Relaxed structures: Si0.03125Ge0.96875/Zn0.1875Cd0.8125S on Ge(110)

Each layer is strained to the substrate's lattice, and an alloy is one quasirandom cell.

A superlattice of the two layers (Cd26Ge62S32Si2Zn6), relaxed in r2SCAN:
128
Lattice="7.9903 0 0 0 11.3 0 0 0 32.6342" pbc="T T T"
Si 0 0.152 1.047
Ge 1.998 4.401 1.033
Ge 5.993 4.401 1.033
Ge 1.956 10.085 1.043
Ge 6.035 10.085 1.043
Ge 3.995 0.12 1.109
Ge 0 5.78 1.097
Ge 3.995 5.783 1.089
Ge 0 1.652 2.954
Ge 3.995 1.691 3
Ge 0 7.335 3.003
Ge 3.995 7.346 2.993
Ge 1.988 3.08 3.065
Ge 6.003 3.08 3.064
Ge 1.991 8.745 3.065
Ge 5.999 8.745 3.065
Ge 3.995 0.25 4.992
Ge 0 0.251 4.988
Ge 0 5.897 4.995
Ge 3.995 5.898 4.993
Ge 1.993 4.483 5.054
Ge 5.998 4.483 5.054
Ge 1.996 10.14 5.057
Ge 5.994 10.14 5.057
Ge 0 1.642 7.02
Ge 3.995 1.67 6.989
Ge 1.992 3.071 7.043
Ge 5.998 3.071 7.043
Ge 0 7.313 6.994
Ge 3.995 7.32 7.002
Ge 1.993 8.73 7.047
Ge 5.998 8.73 7.047
Ge 3.995 0.249 8.976
Si 0 0.251 8.99
Ge 1.998 4.488 9.032
Ge 5.993 4.488 9.032
Ge 0 5.901 8.992
Ge 3.995 5.902 8.998
Ge 1.97 10.166 9.029
Ge 6.02 10.166 9.029
Ge 0 1.63 10.961
Ge 3.995 1.647 10.971
Ge 1.995 3.055 11.016
Ge 5.995 3.055 11.016
Ge 0 7.329 10.975
Ge 3.995 7.323 10.989
Ge 1.996 8.739 11.022
Ge 5.994 8.739 11.022
Ge 0 0.265 12.999
Ge 3.995 0.262 12.98
Ge 1.987 4.508 12.991
Ge 6.003 4.508 12.991
Ge 0 5.919 12.957
Ge 3.995 5.918 12.995
Ge 1.995 10.144 13.034
Ge 5.995 10.144 13.034
Ge 1.972 2.983 14.908
Ge 6.018 2.983 14.908
Ge 1.98 8.566 14.926
Ge 6.01 8.566 14.926
Ge 3.995 1.634 14.988
Ge 0 1.538 15.09
Ge 0 7.144 15.056
Ge 3.995 7.179 15.094
S 1.997 4.227 16.904
S 5.992 4.227 16.904
Zn -0.001 5.59 16.896
Zn 3.995 5.598 16.915
S 1.887 9.779 16.926
S 6.103 9.779 16.926
Zn 0 11.243 16.91
Cd 3.995 11.266 16.896
Cd 1.971 2.636 18.925
Cd 6.018 2.636 18.925
Cd 1.982 8.213 18.945
Cd 6.008 8.213 18.945
S 0 1.058 18.97
S 0 6.668 18.966
S 3.995 6.697 18.98
S 3.995 1.161 19.115
S 1.984 3.923 21.098
S 6.006 3.923 21.098
S 1.989 9.53 21.103
S 6.001 9.53 21.103
Cd 0 5.449 21.174
Cd 3.995 5.43 21.179
Cd 0 11.09 21.171
Cd 3.995 11.053 21.189
S 3.995 1.157 23.266
Cd 1.967 2.634 23.256
Cd 6.024 2.634 23.256
Cd 1.982 8.218 23.255
Cd 6.009 8.218 23.255
S 0 1.056 23.367
S 0 6.674 23.369
S 3.995 6.705 23.367
S 1.999 4.155 25.274
S 5.992 4.155 25.274
Zn 0 5.395 25.314
Zn 3.995 5.406 25.306
S 1.885 9.708 25.281
S 6.106 9.708 25.281
Zn 0 11.061 25.311
Cd 3.995 11.074 25.358
S 0 1.052 27.256
Cd 1.966 2.633 27.279
Cd 6.025 2.634 27.279
S 0 6.638 27.279
S 3.995 6.677 27.26
Cd 1.979 8.188 27.28
Cd 6.012 8.188 27.28
S 3.995 1.162 27.44
S 1.987 3.902 29.448
S 6.004 3.902 29.448
S 1.996 9.524 29.414
S 5.995 9.524 29.414
Cd 0 11.042 29.446
Cd 0 5.426 29.509
Cd 3.995 5.411 29.474
Cd 3.995 11.036 29.521
S 0 6.836 31.65
S 3.995 6.832 31.632
S 0 1.124 31.685
S 3.995 1.158 31.653
Cd 2.004 2.779 31.713
Cd 5.987 2.779 31.713
Cd 1.998 8.458 31.722
Cd 5.993 8.458 31.722
